Relaxed structures from a DFT study of interstitial H in amorphous In-Ga-Zn oxide (In:Ga:Zn = 3:1:2)

They can include metastable forms and reference structures, such as a clean host or a free molecule. Learned potentials proposed many of the starting structures, and made any amorphous part.

A periodic cell (Ga12HIn36O96Zn24, charge -1), relaxed in r2SCAN:
169
Lattice="12.9333 0 0 0 12.9333 0 0 0 12.9333" pbc="T T T"
O 4.004 11.424 0.006
O 7.277 6.779 0.133
O 7.933 4.067 0.266
O 7.112 10.617 0.286
Ga 1.159 4.974 0.457
O 7.633 0.683 0.619
Zn 3.192 2.514 0.565
In 6.08 4.793 0.714
O 12.426 10.057 0.798
O 10.285 2.92 0.896
O 12.276 4.946 0.928
O 4.446 5.864 1.071
Zn 11.168 6.593 1.07
In 8.882 11.512 1.101
O 1.812 6.587 1.22
O 12.929 0.581 1.342
Zn 8.462 7.777 1.315
In 1.045 8.596 1.29
Zn 5.897 9.363 1.361
O 10.677 12.435 1.382
O 2.036 3.779 1.526
O 9.678 9.442 1.474
Ga 12.479 11.709 1.659
O 3.119 1.06 1.978
In 3.554 11.875 1.981
O 9.53 6.329 2.125
O 5.583 12.593 2.111
In 10.91 1.423 2.23
In 8.872 4.213 2.178
O 12.199 7.791 2.154
O 1.54 11.546 2.373
Ga 7.238 0.982 2.468
In 3.179 5.384 2.623
O 7.103 8.46 2.616
Ga 11.189 9.267 2.605
O 8.716 2.127 2.767
O 6.857 4.89 2.814
O 4.694 10.14 2.796
In 1.236 1.096 2.99
O 8.027 12.165 2.984
O 12.566 2.421 3.248
In 12.541 4.441 3.234
O 11.986 10.784 3.316
Zn 4.174 1.939 3.373
O 1.667 8.741 3.35
O 6.058 1.931 3.506
O 10.374 4.266 3.648
In 6.339 6.783 3.74
O 4.149 3.911 3.847
O 4.221 6.862 3.76
In 6.182 11.332 3.773
O 1.526 5.294 3.936
O 10.595 0.592 4.125
Zn 8.392 8.914 4.057
In 10.079 6.382 4.24
O 10.333 8.719 4.208
In 3.664 8.842 4.204
In 1.016 10.731 4.282
O 2.538 1.813 4.542
O 12.097 6.065 4.494
Zn 9.379 2.482 4.596
In 6.219 3.678 4.68
O 0.62 12.801 4.745
O 8.181 7.077 4.781
In 0.757 7.32 4.843
In 9.113 12.206 4.812
O 3.025 10.66 5.034
O 7.722 10.429 5.051
In 2.452 3.826 5.215
O 5.504 8.437 5.348
O 8.127 0.925 5.44
O 5.413 12.32 5.45
O 8.185 3.809 5.598
O 6.087 5.609 5.612
Zn 11.177 9.86 5.56
In 11.858 0.758 5.747
O 0.153 9.384 5.702
Zn 1.966 0.69 6.005
O 2.506 7.61 5.96
O 10.787 2.596 6.053
O 0.581 3.619 6.143
In 4.364 6.63 6.163
O 10.608 11.703 6.219
Ga 4.053 11.441 6.328
O 10.135 5.964 6.418
O 5.545 2.686 6.484
In 11.814 4.67 6.549
In 7.977 5.78 6.584
In 6.498 0.864 6.668
O 3.45 4.814 6.732
In 6.787 9.282 6.74
O 12.794 6.607 7.065
O 0.301 0.92 7.322
O 2.83 12.417 7.27
O 2.986 2.19 7.361
In 9.186 2.885 7.352
O 10.939 9.287 7.492
O 4.926 10.302 7.527
Zn 11.027 7.358 7.554
Zn 0.128 9.655 7.646
Zn 1.073 2.684 7.732
Ga 4.388 3.491 7.693
Zn 1.607 7.064 7.715
O 7.741 7.636 7.669
O 7.762 10.665 8.013
O 7.974 1.445 8.105
O 4.625 7.477 8.103
In 9.886 10.975 8.117
O 8.381 4.562 8.344
O 5.369 0.11 8.351
O 11.045 3.745 8.442
Ga 3.667 0.831 8.49
Zn 0.963 12.483 8.527
O 5.345 4.7 8.748
O 1.641 8.793 8.691
In 3.71 9.195 8.872
O 12.913 10.995 9.005
O 2.489 6.069 9.115
In 6.07 11.23 9.185
Ga 4.327 6.098 9.289
O 10.151 6.954 9.277
Ga 8.391 7.513 9.38
O 1.146 3.479 9.469
Zn 9.95 5.001 9.479
O 9.847 12.434 9.478
O 4.118 2.484 9.646
O 2.248 0.486 9.657
Zn 7.006 4.342 9.7
In 8.165 0.857 10.017
Zn 12.133 3.513 9.968
Ga 1.328 5.228 10.183
O 12.507 5.553 10.31
O 5.389 9.507 10.252
O 2.989 10.639 10.302
O 7.523 6.175 10.394
Zn 2.293 2.365 10.482
In 0.991 9.828 10.588
O 6.995 2.644 10.699
O 8.118 8.78 10.687
Zn 11.489 7.057 10.778
O 7.081 12.126 10.792
O 12.154 8.851 10.943
O 4.652 6.61 10.992
Ga 5.244 2.329 11.149
In 10.989 12.833 11.226
Zn 8.082 10.551 11.304
O 9.585 1.469 11.354
O 10.079 4.683 11.419
In 6.322 7.826 11.442
O 4.806 0.587 11.548
In 2.883 12.551 11.495
H 0.274 12.057 11.72
O 12.528 2.967 11.762
O 2.098 5.193 11.839
Zn 3.89 9.782 11.868
O 9.782 11.114 12.042
O 1.062 11.53 11.962
Zn 8.664 5.811 12.079
O 2.088 1.526 12.189
O 2.098 8.71 12.338
Zn 0.148 1.233 12.434
O 10.333 7.326 12.421
In 10.855 9.389 12.452
Ga 11.208 3.863 12.603
In 3.342 6.926 12.59
Zn 8.518 2.289 12.69
O 4.865 3.212 12.743
In 5.997 12.42 12.836
O 4.906 8.516 12.911

A periodic cell (Ga12HIn36O96Zn24, charge -1), relaxed in HSE06:
169
Lattice="12.9333 0 0 0 12.9333 0 0 0 12.9333" pbc="T T T"
O 4.005 11.425 0.019
O 7.271 6.769 0.116
O 7.927 4.054 0.285
O 7.122 10.632 0.304
Ga 1.167 4.998 0.473
O 7.625 0.685 0.635
Zn 3.187 2.506 0.561
In 6.078 4.771 0.731
O 12.46 10.087 0.798
O 10.289 2.919 0.908
O 12.284 4.954 0.934
O 4.446 5.845 1.052
Zn 11.172 6.601 1.07
In 8.889 11.506 1.113
O 1.827 6.601 1.232
Zn 8.475 7.761 1.295
In 1.056 8.605 1.289
O 12.919 0.572 1.362
Zn 5.898 9.359 1.372
O 10.66 12.442 1.427
O 2.063 3.802 1.508
O 9.691 9.454 1.486
Ga 12.456 11.717 1.678
O 3.113 1.068 1.996
In 3.565 11.892 1.981
O 9.539 6.317 2.123
O 12.206 7.821 2.122
O 5.579 12.596 2.121
In 10.915 1.431 2.246
In 8.875 4.21 2.186
O 1.572 11.592 2.419
Ga 7.244 0.993 2.477
In 3.189 5.392 2.618
O 7.112 8.43 2.603
Ga 11.191 9.269 2.619
O 8.723 2.135 2.776
O 6.862 4.89 2.813
O 4.709 10.153 2.814
In 1.233 1.078 3.002
O 8.023 12.17 2.986
O 12.582 2.435 3.222
In 12.531 4.446 3.244
O 1.679 8.754 3.341
O 12.006 10.776 3.32
Zn 4.163 1.961 3.379
O 6.055 1.954 3.486
O 10.376 4.275 3.652
In 6.349 6.773 3.735
O 4.238 6.876 3.736
O 4.146 3.925 3.847
In 6.181 11.355 3.782
O 1.52 5.289 3.91
Zn 8.388 8.908 4.045
O 10.595 0.611 4.142
In 10.086 6.38 4.236
O 10.332 8.723 4.21
In 3.674 8.844 4.195
In 1.033 10.739 4.288
O 12.104 6.105 4.449
O 2.515 1.837 4.549
Zn 9.378 2.481 4.613
In 6.218 3.678 4.679
O 8.19 7.064 4.77
In 0.762 7.333 4.817
In 9.107 12.221 4.803
O 0.609 12.803 4.761
O 7.713 10.425 5.036
O 3.026 10.63 5.063
In 2.429 3.846 5.191
O 8.101 0.91 5.431
O 5.5 8.426 5.354
O 5.414 12.318 5.458
O 8.177 3.804 5.607
O 6.093 5.609 5.602
Zn 11.187 9.863 5.56
O 0.162 9.388 5.688
In 11.851 0.754 5.762
O 2.499 7.575 5.929
Zn 1.963 0.704 6.01
O 10.781 2.584 6.081
In 4.37 6.633 6.147
O 0.579 3.66 6.163
O 10.582 11.705 6.206
Ga 4.059 11.436 6.335
O 10.139 5.957 6.404
O 5.556 2.678 6.477
In 11.811 4.68 6.59
In 7.983 5.781 6.568
In 6.502 0.862 6.678
O 3.464 4.812 6.682
In 6.783 9.279 6.725
O 12.775 6.611 7.067
O 0.302 0.933 7.32
O 2.852 12.439 7.259
O 2.999 2.201 7.386
In 9.181 2.899 7.36
O 10.936 9.301 7.488
O 4.928 10.295 7.529
Zn 11.01 7.368 7.552
Zn 0.148 9.643 7.638
Zn 1.085 2.699 7.734
Ga 4.386 3.499 7.651
Zn 1.606 7.056 7.696
O 7.726 7.63 7.655
O 7.757 10.649 7.994
O 8 1.435 8.099
O 4.583 7.46 8.089
In 9.863 10.973 8.092
O 5.384 0.093 8.348
O 8.372 4.572 8.332
Ga 3.691 0.836 8.501
O 11.028 3.757 8.452
Zn 0.984 12.494 8.52
O 1.664 8.778 8.686
O 5.298 4.682 8.756
In 3.723 9.191 8.877
O 0.022 10.989 8.985
O 2.461 6.012 9.08
In 6.085 11.211 9.18
Ga 4.287 6.09 9.279
O 10.128 6.967 9.277
Ga 8.363 7.506 9.372
O 1.127 3.462 9.491
Zn 9.936 5.015 9.487
O 9.834 12.396 9.478
O 2.276 0.464 9.659
O 4.124 2.451 9.675
Zn 6.979 4.33 9.67
In 8.156 0.842 10.009
Zn 12.119 3.518 9.983
Ga 1.305 5.221 10.187
O 5.385 9.508 10.238
O 12.49 5.56 10.304
O 2.993 10.618 10.309
O 7.503 6.164 10.382
Zn 2.298 2.344 10.474
In 1.002 9.834 10.57
O 6.986 2.63 10.675
O 8.069 8.777 10.664
Zn 11.475 7.075 10.778
O 7.085 12.111 10.778
O 4.611 6.655 10.963
O 12.186 8.856 10.965
Ga 5.252 2.309 11.163
In 10.978 12.823 11.21
O 9.565 1.443 11.344
Zn 8.092 10.54 11.323
O 10.085 4.692 11.436
In 6.306 7.814 11.436
In 2.896 12.542 11.496
O 4.818 0.571 11.579
H 0.285 12.046 11.707
O 12.503 2.954 11.775
O 2.068 5.238 11.84
Zn 3.884 9.779 11.886
O 1.076 11.53 11.932
Zn 8.631 5.776 12.07
O 9.792 11.098 12.062
O 2.089 1.506 12.188
Zn 0.148 1.224 12.444
O 10.344 7.366 12.432
O 2.112 8.707 12.363
In 10.9 9.405 12.474
Ga 11.212 3.869 12.622
In 3.345 6.93 12.597
Zn 8.533 2.273 12.703
O 4.877 3.202 12.748
O 4.922 8.512 12.909
In 6.006 12.415 12.855

A periodic cell (Ga12In36O96Zn24), relaxed in r2SCAN:
168
Lattice="12.9333 0 0 0 12.9333 0 0 0 12.9333" pbc="T T T"
O 4.839 8.445 0.038
O 4.019 11.45 0.035
O 7.202 6.723 0.231
O 7.982 4.063 0.372
O 7.102 10.567 0.401
Ga 1.113 4.88 0.52
O 7.676 0.667 0.708
Zn 3.325 2.479 0.695
In 6.108 4.777 0.841
O 10.309 2.949 1.007
O 12.256 5.032 1.08
O 4.348 5.689 1.085
O 10.722 12.589 1.058
Zn 11.227 6.686 1.214
In 8.903 11.532 1.162
O 0.194 0.575 1.338
Zn 8.505 7.723 1.315
Ga 12.661 11.719 1.334
O 1.791 6.514 1.356
O 12.147 8.443 1.408
In 1.316 8.654 1.447
Zn 5.915 9.229 1.403
O 2.012 3.67 1.586
O 9.635 9.524 1.617
O 1.608 10.947 1.984
In 3.572 11.771 2.039
O 3.116 0.95 2.123
O 9.591 6.353 2.242
O 5.593 12.549 2.171
In 10.891 1.377 2.282
In 8.933 4.231 2.287
Ga 7.275 0.977 2.554
In 3.149 5.324 2.734
O 7.149 8.372 2.673
Ga 11.124 9.339 2.704
O 4.732 10.036 2.82
O 8.767 2.123 2.881
O 6.901 4.856 2.924
O 12.116 10.841 2.927
In 1.236 1.311 3.044
O 8.075 12.168 3.052
O 12.492 2.471 3.245
In 12.516 4.514 3.301
Zn 4.192 1.837 3.53
O 1.642 8.622 3.512
O 6.085 1.879 3.616
O 10.42 4.297 3.837
O 12.142 6.579 3.761
O 4.25 6.798 3.806
In 6.225 11.248 3.766
O 4.135 3.833 3.939
In 6.39 6.75 3.863
O 10.642 0.407 4.126
O 1.486 5.189 4.12
Zn 8.435 8.868 4.078
In 1.014 10.685 4.172
In 3.68 8.762 4.293
O 10.402 8.815 4.299
In 10.176 6.378 4.377
O 0.632 12.744 4.608
O 2.518 1.767 4.683
Zn 9.396 2.487 4.701
In 6.213 3.64 4.79
O 8.283 7.06 4.907
O 3.073 10.697 4.887
In 9.091 12.151 4.937
In 0.779 7.215 4.987
O 7.752 10.371 5.084
In 2.484 3.757 5.393
O 5.536 8.374 5.414
O 5.51 12.239 5.472
O 8.206 0.914 5.597
O 8.191 3.738 5.726
O 6.141 5.579 5.695
In 11.837 0.6 5.802
O 0.191 9.545 5.77
Zn 11.194 9.791 5.769
Zn 1.876 0.491 6.022
O 2.561 7.594 6.048
O 10.773 2.454 6.158
O 0.578 3.532 6.289
In 4.415 6.588 6.303
Ga 4.113 11.35 6.272
O 10.605 11.649 6.345
O 10.297 5.826 6.496
O 5.584 2.615 6.596
In 8.063 5.69 6.679
In 6.514 0.778 6.755
O 3.538 4.748 6.842
In 6.83 9.229 6.794
In 11.778 4.37 6.889
O 12.858 6.55 6.908
O 2.88 12.3 7.19
O 0.29 0.755 7.374
O 3.016 2.154 7.464
In 9.138 2.708 7.474
O 4.921 10.231 7.549
O 10.986 9.184 7.626
Zn 11.164 7.24 7.738
O 7.666 7.521 7.723
Zn 0.217 9.805 7.71
Zn 1.103 2.521 7.828
Zn 1.595 7.019 7.829
Ga 4.46 3.416 7.855
O 7.801 10.613 8.063
O 4.48 7.438 8.247
O 7.961 1.268 8.261
In 9.953 10.877 8.29
O 5.344 0.032 8.405
Ga 3.607 0.642 8.383
O 8.532 4.486 8.446
O 11.049 3.305 8.692
O 5.416 4.734 8.794
O 1.598 8.79 8.774
In 3.623 9.234 8.928
Zn 0.469 12.755 9.14
O 2.356 5.839 9.154
O 12.765 10.976 9.175
In 6.114 11.184 9.239
O 10.058 6.878 9.329
Ga 4.191 5.983 9.35
Ga 8.305 7.373 9.437
O 0.999 3.261 9.598
Zn 10.244 4.859 9.574
O 2.3 0.47 9.676
O 4.235 2.56 9.742
Zn 7.074 4.291 9.741
O 9.948 12.318 9.665
O 12.335 5.685 9.836
In 8.295 0.742 10.176
Zn 12.087 2.53 10.159
Ga 1.043 5.063 10.175
O 5.135 9.64 10.345
Zn 2.447 2.38 10.463
O 7.474 6.079 10.515
O 7.812 8.714 10.606
O 2.646 10.72 10.592
In 0.786 9.787 10.729
O 12.566 0.699 10.798
O 7.146 2.605 10.81
Zn 11.309 6.893 10.923
O 7.146 12.022 10.871
O 4.531 6.534 11.043
O 12.109 8.621 11.041
Ga 5.371 2.326 11.22
O 4.977 0.559 11.541
O 9.736 1.373 11.52
O 10.191 4.781 11.544
In 6.206 7.685 11.512
Zn 7.99 10.364 11.456
In 3.075 12.613 11.47
In 10.945 12.528 11.563
O 1.839 5.274 11.838
O 12.706 3.185 12.014
Zn 3.797 9.76 11.978
O 9.695 10.893 12.131
O 2.329 1.522 12.222
Zn 8.631 5.755 12.161
O 2.067 8.68 12.432
Zn 0.416 1.43 12.536
In 3.247 6.822 12.642
O 10.155 7.339 12.581
In 10.989 9.327 12.608
O 12.508 11 12.551
Zn 8.565 2.29 12.745
Ga 11.242 3.917 12.745
O 4.994 3.116 12.869
In 6.045 12.381 12.916
